Relaxed structures from a DFT study of these cases:
- an O vacancy with 2 N in place of 2 O beside it near the interface of amorphous HfO2 on amorphous InGaZn4O7
- an O vacancy near the interface of amorphous HfO2 on amorphous InGaZn4O7

They can include metastable forms and reference structures, such as a clean host or a free molecule. Learned potentials proposed many of the starting structures, and made any amorphous part.

A periodic cell (Ga11Hf40In11N2O154Zn44), relaxed in r2SCAN:
262
Lattice="11 0 0 0 11 0 0 0 26.5684" pbc="T T T"
O 4.414 8.636 0.078
O 2.973 6.475 0.622
O 10.958 7.142 0.577
In 1.445 2.576 0.839
O 6.779 8.978 0.888
O 9.7 9.51 0.907
Zn 0.101 10.834 1.026
Zn 7.324 7.115 1.106
O 1.876 10.01 1.22
O 6.161 5.559 1.323
Zn 2.854 8.387 1.349
Zn 5.877 1.819 1.45
O 1.303 4.529 1.474
O 5.184 10.992 1.504
In 7.963 10.524 1.6
Zn 4.384 5.962 1.94
Zn 3.312 0.08 2.042
O 10.812 1.602 2.01
Zn 10.116 7.913 2.195
O 7.744 1.451 2.327
O 2.587 1.853 2.448
Zn 5.523 9.153 2.451
O 5.319 3.277 2.574
O 8.845 4.122 2.682
Zn 6.871 4.362 2.711
Ga 9.25 2.362 2.785
O 8.373 7.249 2.795
O 4.224 7.807 2.782
Zn 1.418 5.17 3.247
O 3.401 5.434 3.613
O 7.006 9.941 3.577
Zn 0.94 1.811 3.685
In 3.672 3.204 3.746
O 0.036 6.457 3.666
O 10.231 9.134 3.917
O 3.921 10.538 3.908
In 8.968 5.695 4.137
Zn 5.71 0.199 4.359
O 1.657 3.496 4.432
O 9.891 1.835 4.513
Ga 3.653 7.103 4.474
O 2.145 8.292 4.512
Zn 8.146 8.669 4.484
O 7.017 4.842 4.64
Zn 10.072 10.9 4.711
Ga 0.36 7.896 4.773
O 1.206 0.258 5.018
O 4.959 2.018 5.009
Ga 2.677 9.998 5.082
Zn 6.301 3.314 5.48
O 8.193 7.157 5.684
O 5.002 7.35 5.674
Zn 0.922 4.605 5.933
O 9.936 4.892 5.869
Zn 9.455 3.004 6.11
Zn 6.45 6.09 6.124
O 8.803 10.323 6.075
O 2.205 5.953 6.399
O 5.928 10.81 6.364
Ga 1.099 1.296 6.584
O 10.994 7.854 6.559
Zn 4.588 1.27 6.748
O 7.673 2.355 6.732
Zn 5.297 8.946 6.735
O 3.258 9.471 6.77
Ga 7.613 0.441 6.927
O 0.35 2.915 6.92
O 5.266 4.429 6.883
O 2.763 1.08 7.325
In 9.378 6.489 7.337
Zn 10.102 9.472 7.333
Zn 3.613 5.184 7.49
O 0.037 0.192 7.623
Zn 1.816 7.453 7.626
O 7.542 5.447 7.978
O 6.297 8.263 8.317
Ga 2.564 10.354 8.314
In 6.471 3.571 8.444
O 5.099 1.943 8.527
O 7.626 0.206 8.74
Zn 0.588 3.806 8.716
O 10.636 5.5 8.734
O 9.338 8.294 8.731
O 1.402 8.969 8.792
O 2.543 4.023 8.947
O 3.419 6.785 8.863
Zn 3.218 2.228 9.256
Ga 0.111 0.817 9.365
Zn 4.582 8.239 9.391
O 4.117 10.134 9.427
Zn 5.684 0.396 9.495
In 6.685 6.351 9.643
O 1.937 0.639 9.707
O 10.66 2.501 9.794
In 7.675 9.262 9.768
O 5.269 4.786 10.029
In 10.893 8.835 10.298
O 10.039 10.746 10.333
O 7.253 3.046 10.411
In 3.234 5.407 10.467
Ga 10.238 5.787 10.488
Zn 8.082 1.27 10.602
O 5.974 7.905 10.832
O 8.386 6.007 10.901
O 6.739 10.829 11.029
O 0.498 7.002 11.074
O 3.906 1.844 11.165
In 3.186 10.79 11.283
Zn 5.511 3.304 11.478
O 8.893 8.789 11.493
Zn 10.628 2.428 11.748
Zn 8.356 4.138 11.666
O 10.387 4.418 11.724
O 1.479 9.683 11.874
O 3.655 6.768 12.104
O 2.255 4.526 12.152
Zn 2.02 7.857 12.175
Zn 9.343 10.534 12.275
N 8.946 1.442 12.399
Zn 2.611 2.626 12.377
O 4.462 9.599 12.441
Zn 8.283 7.311 12.545
Ga 5.1 7.838 12.544
Zn 6.298 10.588 12.851
O 0.965 1.685 12.969
Zn 0.578 5.343 13.065
N 5.178 3.849 13.283
O 6.534 7.001 13.398
O 8.235 4.086 13.63
Zn 3.617 5.064 13.586
Zn 1.007 10.739 13.675
O 5.125 0.736 13.845
O 1.372 7.06 13.802
O 9.524 6.641 13.895
O 10.199 9.883 13.932
Ga 8.797 2.376 13.964
Zn 6.462 5.035 13.998
O 7.199 9.537 14.227
O 2.869 2.738 14.38
Zn 10.747 8.044 14.362
Zn 4.133 10.158 14.44
O 10.929 4.252 14.615
O 4.53 8.121 14.652
O 2.291 9.653 14.767
Hf 4.727 2.402 14.869
Hf 0.965 2.543 15.06
O 9.772 1.823 15.391
Hf 9.275 5.241 15.35
O 3.063 5.668 15.418
Hf 2.594 7.648 15.406
Hf 8.76 10.219 15.408
Hf 6.511 7.841 15.478
O 1.089 0.678 15.575
O 7.274 5.907 15.602
O 8.466 8.343 16.147
O 5.092 3.962 16.163
O 0.682 7.975 16.186
O 7.598 0.644 16.305
O 8.17 3.764 16.286
O 4.725 1.136 16.468
O 10.252 9.989 16.707
O 1.805 3.273 16.775
O 5.859 9.254 16.875
Hf 1.36 10.228 16.909
O 5.449 6.704 17.021
O 9.818 6.022 17.114
O 2.953 8.804 17.144
Hf 3.351 4.657 17.201
Hf 8.755 2.102 17.363
Hf 6.621 4.803 17.419
Hf 10.148 8.003 17.535
Hf 5.923 0.201 17.642
O 1.976 0.666 18.118
Hf 4.549 8.067 18.149
O 10.273 3.525 18.158
O 10.272 1.044 18.313
O 2.962 6.305 18.302
Hf 0.966 2.297 18.53
O 7.318 3.065 18.451
O 4.91 4.403 18.576
O 0.407 9.349 18.707
O 7.692 0.547 18.828
O 7.732 5.968 18.794
O 8.767 8.748 18.915
O 4.834 9.991 18.958
O 2.369 3.853 19.166
Hf 9.605 5.153 19.216
O 0.22 6.768 19.235
O 5.223 1.589 19.307
Hf 9.435 10.656 19.586
O 5.633 7.496 19.823
Hf 4.248 3.295 20.115
Hf 1.848 5.716 20.075
Hf 7.693 7.69 20.258
Hf 7.261 2.102 20.387
O 0.723 2.034 20.536
O 8.69 3.737 20.509
Hf 1.154 8.879 20.465
Hf 4.446 0.046 20.581
O 2.477 10.375 20.636
O 2.751 7.589 20.659
O 9.05 1.201 20.842
O 0.006 4.696 20.756
O 9.034 6.461 20.97
O 10.934 10.424 21.081
O 3.412 1.721 21.236
O 5.93 3.513 21.153
O 3.549 5.006 21.218
O 8.41 9.578 21.288
O 6.28 0.525 21.405
Hf 10.116 2.792 21.573
Hf 4.726 7.425 21.677
Hf 1.654 0.791 21.912
O 4.784 9.489 21.885
O 0.001 8.023 22.073
O 6.771 7.997 22.133
O 1.415 5.953 22.341
Hf 10.232 5.93 22.505
O 7.801 2.541 22.698
O 5.754 5.935 22.651
Hf 6.697 10.036 22.682
O 1.708 3.188 22.905
Hf 9.961 9.916 22.884
O 10.861 1.177 22.968
Hf 6.554 4.121 23.025
Hf 2.91 4.636 23.137
O 1.621 9.752 23.062
O 10.316 3.973 23.231
O 3.608 7.395 23.378
O 8.29 5.508 23.463
Hf 1.573 7.724 23.485
O 4.622 3.521 23.65
O 8.336 10.914 23.576
O 8.883 8.293 23.785
O 2.383 0.994 23.858
Hf 7.145 7.115 24.097
O 5.744 0.639 24.239
Hf 0.531 2.478 24.516
O 10.971 6.744 24.502
O 6.122 8.928 24.479
Hf 7.761 1.531 24.652
O 2.463 5.714 24.816
O 10.782 9.735 24.81
Hf 4.081 1.911 24.87
Zn 9.15 4.168 24.932
O 7.204 3.604 25.012
O 9.551 2.125 25.125
Hf 1.862 10.435 25.112
O 5.639 6.128 25.25
O 2.129 8.396 25.325
Hf 3.946 7.16 25.446
O 2.403 2.975 25.568
Hf 9.863 8.132 25.668
O 3.702 0.066 25.798
O 10.995 4.134 25.765
O 8.203 7.031 25.921
Hf 5.596 10.211 26.03
O 0.815 0.944 26.069
O 7.313 0.398 26.314
Zn 5.925 4.417 26.284
O 5.114 2.632 26.399
Hf 1.104 5.69 26.391

A periodic cell (Ga11Hf40In11N2O154Zn44), relaxed in r2SCAN:
262
Lattice="11 0 0 0 11 0 0 0 26.5684" pbc="T T T"
O 4.386 8.605 0.129
O 10.942 7.094 0.55
O 2.957 6.449 0.651
In 1.447 2.497 0.858
O 6.764 8.937 0.905
O 9.704 9.469 0.873
Zn 7.335 7.081 1.109
Zn 0.134 10.763 1.052
O 6.176 5.524 1.318
Zn 5.901 1.774 1.42
Zn 2.858 8.34 1.442
O 1.869 9.95 1.391
O 1.284 4.46 1.476
O 5.185 10.957 1.504
In 7.972 10.478 1.585
O 10.843 1.536 2.039
Zn 4.419 5.975 1.965
Zn 3.329 0.043 2.091
Zn 10.141 7.886 2.171
O 7.778 1.404 2.324
O 2.608 1.821 2.471
O 5.369 3.227 2.548
Zn 5.522 9.108 2.498
O 8.892 4.079 2.67
Zn 6.912 4.324 2.698
Ga 9.282 2.314 2.796
O 8.41 7.211 2.788
O 4.218 7.766 2.867
Zn 1.462 5.13 3.232
O 3.446 5.375 3.599
O 0.103 6.467 3.627
O 7.048 9.902 3.575
Zn 0.975 1.78 3.73
In 3.726 3.173 3.733
O 10.25 9.137 3.897
O 3.991 10.556 3.937
In 9.038 5.66 4.117
Zn 5.796 0.207 4.351
O 1.704 3.473 4.438
O 9.929 1.816 4.534
Zn 8.2 8.637 4.473
O 7.096 4.806 4.627
Ga 3.615 6.997 4.601
O 2.191 8.322 4.597
Ga 0.399 7.916 4.732
Zn 10.114 10.882 4.756
O 5.035 2.021 5.003
O 1.249 0.252 5.113
Ga 2.757 10.021 5.122
Zn 6.38 3.295 5.503
O 8.25 7.132 5.681
O 5.057 7.342 5.689
Zn 1.037 4.613 5.93
O 10.036 4.902 5.852
Zn 9.536 3.013 6.13
Zn 6.511 6.083 6.081
O 2.403 6.008 6.212
O 8.917 10.269 6.16
O 6.047 10.819 6.348
O 0.071 7.822 6.527
Zn 4.662 1.246 6.727
Ga 1.119 1.31 6.672
Zn 5.412 8.955 6.697
O 7.771 2.33 6.777
O 3.443 9.594 6.796
O 0.415 2.965 6.949
O 5.369 4.476 6.871
Ga 7.724 0.409 6.974
In 9.461 6.491 7.321
O 2.824 1.169 7.359
Zn 10.338 9.478 7.4
Zn 3.702 5.209 7.491
Zn 1.941 7.5 7.477
O 10.973 0.32 7.729
O 7.658 5.43 8.018
O 6.397 8.238 8.305
In 6.563 3.582 8.436
Ga 2.73 10.46 8.376
O 5.186 1.992 8.463
O 1.482 9.081 8.548
O 10.723 5.564 8.743
O 7.62 0.09 8.791
Zn 0.572 3.827 8.772
O 2.537 4.13 8.82
O 3.389 6.866 8.81
O 9.581 8.269 8.805
Zn 3.226 2.32 9.142
Zn 4.608 8.283 9.347
Zn 5.804 0.427 9.401
Ga 0.174 0.859 9.501
O 4.234 10.182 9.491
In 6.685 6.364 9.597
In 7.9 9.201 9.599
O 2.005 0.617 9.757
O 10.736 2.537 9.919
O 5.181 4.886 9.951
In 0.444 9.005 10.313
In 3.135 5.48 10.42
O 7.247 3.342 10.483
Ga 10.287 6.013 10.452
O 10.213 10.633 10.475
O 5.868 7.83 10.794
O 8.447 6.339 10.873
O 3.793 2.213 11.001
O 0.59 7.139 11.114
O 6.048 0.466 11.326
Zn 5.306 3.476 11.4
In 3.655 0.031 11.474
Zn 7.442 1.711 11.48
Zn 8.363 4.456 11.663
O 10.355 4.598 11.669
O 8.158 9.255 11.677
Zn 10.432 2.577 11.835
O 1.825 9.745 11.868
O 2.17 4.556 12.061
O 3.647 6.678 12.193
Zn 2.422 2.614 12.304
Zn 9.401 10.762 12.252
Zn 2.161 7.945 12.394
Ga 5.118 7.71 12.504
Zn 8.252 7.494 12.567
O 4.665 9.485 12.619
Zn 6.553 10.108 12.597
N 8.858 1.599 12.712
O 0.817 1.765 12.996
Zn 0.569 5.347 13.058
N 5.163 3.741 13.305
O 3.73 0.841 13.441
O 6.518 6.963 13.44
O 8.21 4.318 13.569
Zn 3.501 4.982 13.583
Zn 1.177 10.799 13.617
O 10.245 9.906 13.808
O 9.497 6.796 13.887
O 1.378 6.991 13.851
Zn 6.394 4.999 13.989
Ga 8.722 2.647 14.279
O 7.13 9.525 14.334
O 2.669 3.133 14.375
Zn 10.845 8.116 14.368
Zn 4.099 10.16 14.544
O 10.76 4.252 14.592
Hf 4.436 2.334 14.685
O 2.185 9.497 14.783
O 4.508 8.12 14.877
Hf 0.844 2.54 15.062
Hf 9.214 5.393 15.312
Hf 8.801 10.223 15.311
O 3.077 5.63 15.446
O 1.315 0.696 15.514
O 9.86 1.725 15.465
Hf 2.587 7.588 15.516
Hf 6.468 7.812 15.54
O 7.199 5.841 15.663
O 4.843 0.65 15.924
O 8.195 3.587 16.008
O 8.507 8.319 16.106
O 4.917 3.675 16.206
O 0.661 7.844 16.245
O 7.628 0.579 16.28
O 10.314 9.964 16.571
O 1.678 3.263 16.805
Hf 1.369 10.235 16.879
O 5.967 9.13 17.029
O 5.372 6.613 17.058
Hf 3.268 4.574 17.168
O 9.743 5.999 17.175
O 2.908 8.812 17.224
Hf 8.763 2.027 17.334
Hf 6.509 4.74 17.418
Hf 5.901 0.108 17.539
Hf 10.108 8.015 17.505
O 1.958 0.687 18.101
O 10.188 3.482 18.161
Hf 4.488 7.982 18.198
O 10.242 0.982 18.304
O 7.296 3.036 18.339
O 2.909 6.26 18.273
Hf 0.903 2.279 18.547
O 4.848 4.388 18.574
O 0.282 9.414 18.69
O 7.636 0.497 18.775
O 7.619 5.855 18.78
O 8.699 8.713 18.89
O 4.762 9.974 18.889
O 5.148 1.559 19.184
O 2.312 3.814 19.182
Hf 9.497 5.103 19.214
O 0.268 6.877 19.324
Hf 9.398 10.597 19.576
O 5.608 7.477 19.841
Hf 4.19 3.259 20.102
Hf 1.824 5.695 20.065
Hf 7.2 2.042 20.302
Hf 7.643 7.701 20.28
Hf 1.071 8.783 20.397
Hf 4.368 0.003 20.507
O 8.605 3.68 20.469
O 0.644 2.007 20.556
O 2.752 7.572 20.61
O 2.406 10.316 20.567
O 10.929 4.682 20.733
O 8.975 1.15 20.808
O 8.979 6.435 20.934
O 5.888 3.433 21.127
O 10.886 10.364 21.076
O 3.343 1.675 21.177
O 3.541 4.998 21.191
O 6.207 0.5 21.344
O 8.355 9.538 21.264
Hf 10.015 2.74 21.583
Hf 4.678 7.404 21.681
Hf 1.596 0.712 21.864
O 4.706 9.477 21.862
O 10.95 7.997 22.07
O 6.706 8.005 22.153
O 1.392 5.946 22.311
Hf 10.208 5.897 22.468
O 5.735 5.898 22.63
O 7.82 2.514 22.684
Hf 6.585 10.057 22.7
Hf 9.885 9.872 22.865
O 10.831 1.149 22.954
O 1.726 3.238 22.964
Hf 6.546 4.081 22.986
O 1.642 9.719 23.026
Hf 2.936 4.674 23.137
O 10.291 3.942 23.21
O 8.264 5.489 23.427
O 3.559 7.304 23.368
Hf 1.525 7.706 23.477
O 4.618 3.493 23.636
O 8.277 10.887 23.554
O 2.351 0.986 23.808
O 8.829 8.268 23.783
Hf 7.101 7.083 24.088
O 5.721 0.586 24.196
Hf 0.534 2.454 24.501
O 10.941 6.708 24.475
O 6.042 8.884 24.489
Hf 7.745 1.507 24.655
O 10.775 9.667 24.749
Hf 4.056 1.887 24.849
O 2.444 5.675 24.849
Zn 9.139 4.14 24.908
O 7.192 3.587 24.981
Hf 1.843 10.416 25.041
O 9.536 2.086 25.108
O 5.595 6.103 25.247
O 2.128 8.391 25.303
Hf 3.906 7.148 25.472
O 2.397 2.903 25.603
Hf 9.84 8.084 25.646
O 10.981 4.094 25.745
O 3.673 0.025 25.767
O 8.178 6.987 25.905
O 0.801 0.875 26.059
Hf 5.56 10.168 26.053
O 7.286 0.362 26.306
Zn 5.912 4.391 26.271
O 5.133 2.58 26.358
Hf 1.091 5.628 26.41

A periodic cell (Ga11Hf40In11N2O154Zn44, charge +1, net moment 1 μB), relaxed in r2SCAN:
262
Lattice="11 0 0 0 11 0 0 0 26.5684" pbc="T T T"
O 4.417 8.627 0.076
O 2.977 6.474 0.619
O 10.961 7.135 0.572
In 1.483 2.559 0.849
O 6.785 8.983 0.889
O 9.715 9.51 0.905
Zn 0.124 10.83 1.04
Zn 7.341 7.122 1.115
O 6.174 5.566 1.313
O 1.889 10.01 1.267
Zn 2.866 8.39 1.356
Zn 5.881 1.822 1.451
O 1.317 4.518 1.477
O 5.186 10.994 1.512
In 7.981 10.532 1.588
Zn 4.403 5.983 1.945
O 10.847 1.602 2.015
Zn 3.321 0.073 2.097
Zn 10.153 7.929 2.203
O 7.773 1.465 2.306
O 2.61 1.86 2.474
Zn 5.547 9.161 2.467
O 5.343 3.288 2.569
O 8.876 4.136 2.677
Zn 6.9 4.372 2.702
Ga 9.281 2.373 2.771
O 8.404 7.264 2.796
O 4.233 7.827 2.79
Zn 1.446 5.186 3.244
O 3.429 5.458 3.622
O 7.04 9.958 3.569
Zn 0.964 1.841 3.715
O 0.083 6.498 3.669
In 3.703 3.226 3.754
O 10.268 9.162 3.921
O 3.952 10.562 3.956
In 9.009 5.71 4.131
Zn 5.751 0.224 4.352
O 1.691 3.528 4.447
O 9.935 1.863 4.505
Ga 3.67 7.128 4.493
Zn 8.189 8.692 4.473
O 7.055 4.866 4.628
O 2.186 8.339 4.58
Zn 10.122 10.929 4.711
Ga 0.398 7.932 4.79
O 4.995 2.049 5.02
O 1.252 0.295 5.088
Ga 2.725 10.035 5.157
Zn 6.331 3.348 5.487
O 8.226 7.189 5.688
O 5.03 7.393 5.68
Zn 0.98 4.647 5.949
O 9.988 4.931 5.869
Zn 9.515 3.038 6.1
Zn 6.485 6.13 6.092
O 8.867 10.368 6.087
O 5.984 10.824 6.347
O 2.245 6.025 6.404
Ga 1.144 1.328 6.649
O 0.027 7.909 6.58
Zn 4.629 1.255 6.742
O 7.735 2.392 6.728
Zn 5.329 8.976 6.755
Ga 7.653 0.478 6.909
O 0.397 2.958 6.945
O 5.332 4.51 6.889
O 3.327 9.559 6.86
In 9.427 6.538 7.33
O 2.813 1.144 7.417
Zn 10.158 9.537 7.357
Zn 3.664 5.253 7.469
O 0.067 0.26 7.712
Zn 1.844 7.503 7.669
O 7.619 5.488 8.001
In 6.565 3.62 8.428
O 6.312 8.303 8.354
Ga 2.64 10.413 8.446
O 5.222 1.993 8.456
O 7.667 0.217 8.724
Zn 0.606 3.863 8.735
O 10.71 5.587 8.727
O 9.396 8.39 8.782
O 1.437 9.035 8.828
O 2.571 4.093 8.897
O 3.483 6.835 8.898
Zn 3.289 2.309 9.171
Ga 0.214 0.906 9.438
Zn 4.599 8.311 9.47
Zn 5.703 0.552 9.611
In 6.704 6.421 9.621
O 4.187 10.212 9.576
O 1.996 0.697 9.824
O 10.609 2.564 9.813
In 7.684 9.308 9.754
O 5.377 4.802 10.057
Zn 8.344 1.297 10.336
In 10.934 8.977 10.343
O 7.402 3.012 10.402
O 10.037 10.933 10.443
In 3.314 5.401 10.456
Ga 10.277 5.91 10.464
O 8.425 6.109 10.865
O 6.022 7.953 10.886
O 4.037 2.011 10.975
O 6.884 0.038 11.081
O 0.474 7.135 11.104
Zn 5.561 3.259 11.436
O 8.846 8.916 11.529
In 3.33 10.926 11.492
Zn 8.392 4.229 11.592
O 10.426 4.518 11.683
Zn 10.636 2.561 11.787
O 1.578 9.718 11.874
O 2.29 4.492 12.077
O 3.685 6.771 12.12
Zn 2.037 7.866 12.187
Zn 9.312 10.639 12.333
Zn 2.665 2.564 12.367
Zn 8.306 7.344 12.516
Ga 5.12 7.81 12.619
O 4.674 9.624 12.567
N 9.022 1.571 12.671
Zn 6.498 10.3 12.737
O 0.922 1.742 12.973
Zn 0.604 5.302 13.059
N 5.192 3.706 13.29
O 3.743 0.91 13.399
O 6.577 6.966 13.43
O 8.194 4.24 13.499
Zn 3.554 4.981 13.596
Zn 1.105 10.763 13.647
O 1.404 6.966 13.785
Zn 6.421 5.002 13.925
O 9.555 6.713 13.878
O 10.247 9.914 13.892
Ga 8.82 2.655 14.274
Zn 10.845 8.072 14.336
O 7.206 9.553 14.284
O 2.707 3.141 14.429
O 10.72 4.127 14.545
Zn 4.086 10.223 14.54
Hf 4.485 2.355 14.728
O 4.578 8.11 14.705
O 2.232 9.511 14.719
Hf 0.898 2.509 15.08
Hf 9.217 5.344 15.294
O 9.873 1.628 15.446
O 3.115 5.649 15.437
Hf 2.619 7.612 15.41
Hf 8.847 10.2 15.406
O 1.328 0.665 15.533
Hf 6.519 7.79 15.533
O 7.213 5.801 15.642
O 4.866 0.633 15.893
O 8.234 3.535 15.971
O 8.523 8.287 16.102
O 4.928 3.688 16.224
O 0.705 7.825 16.19
O 7.634 0.559 16.308
O 10.355 9.918 16.663
O 1.689 3.266 16.813
Hf 1.415 10.206 16.91
O 5.396 6.643 17.012
O 5.972 9.14 16.99
O 9.751 5.953 17.107
O 2.985 8.806 17.121
Hf 3.273 4.608 17.18
Hf 8.785 2.018 17.34
Hf 6.532 4.756 17.428
Hf 5.911 0.108 17.543
Hf 10.204 7.933 17.538
O 1.983 0.672 18.117
O 10.206 3.459 18.153
Hf 4.506 7.983 18.183
O 10.266 0.957 18.313
O 7.322 3.053 18.322
O 2.937 6.291 18.3
Hf 0.916 2.27 18.559
O 4.867 4.437 18.57
O 0.478 9.267 18.7
O 7.639 0.505 18.787
O 7.658 5.883 18.751
O 8.789 8.702 18.893
O 4.765 9.982 18.889
O 5.167 1.584 19.168
O 2.322 3.841 19.171
Hf 9.545 5.112 19.196
O 0.165 6.673 19.174
Hf 9.383 10.611 19.606
O 5.628 7.484 19.828
Hf 4.21 3.3 20.103
Hf 1.802 5.7 20.073
Hf 7.22 2.082 20.303
Hf 7.674 7.708 20.264
Hf 4.416 0.052 20.511
O 8.623 3.702 20.465
Hf 1.166 8.911 20.499
O 0.649 2.041 20.557
O 2.737 7.583 20.634
O 2.452 10.413 20.641
O 8.982 1.182 20.808
O 10.933 4.681 20.769
O 8.983 6.438 20.939
O 5.909 3.473 21.12
O 10.886 10.422 21.071
O 3.391 1.735 21.184
O 3.522 4.985 21.208
O 8.354 9.566 21.249
O 6.234 0.547 21.353
Hf 10.015 2.777 21.602
Hf 4.71 7.425 21.681
O 4.76 9.5 21.833
Hf 1.628 0.83 21.914
O 6.742 8.011 22.142
O 10.976 7.996 22.054
O 1.399 5.936 22.322
Hf 10.203 5.923 22.482
O 5.745 5.922 22.622
O 7.844 2.558 22.684
Hf 6.644 10.065 22.672
O 1.699 3.156 22.905
Hf 9.956 9.904 22.903
O 10.837 1.171 22.982
Hf 6.547 4.111 22.994
O 1.56 9.735 23.029
Hf 2.892 4.617 23.134
O 10.299 3.971 23.24
O 8.274 5.515 23.441
O 3.59 7.393 23.366
Hf 1.547 7.7 23.483
O 8.318 10.918 23.539
O 4.614 3.511 23.627
O 2.409 0.967 23.83
O 8.876 8.296 23.782
Hf 7.134 7.12 24.093
O 5.743 0.637 24.204
Hf 0.508 2.482 24.532
O 10.957 6.741 24.495
O 6.102 8.937 24.467
Hf 7.758 1.526 24.647
O 2.445 5.715 24.803
O 10.77 9.735 24.813
Hf 4.085 1.905 24.862
Zn 9.135 4.174 24.932
O 7.19 3.604 24.982
O 9.538 2.121 25.141
Hf 1.86 10.435 25.087
O 5.628 6.128 25.231
O 2.129 8.405 25.308
Hf 3.935 7.16 25.442
O 2.399 2.967 25.556
Hf 9.858 8.125 25.674
O 3.701 0.059 25.788
O 10.983 4.135 25.765
O 8.195 7.03 25.914
Hf 5.59 10.202 26.039
O 0.825 0.936 26.061
O 7.309 0.391 26.298
Zn 5.926 4.421 26.276
O 5.121 2.626 26.387
Hf 1.104 5.678 26.4
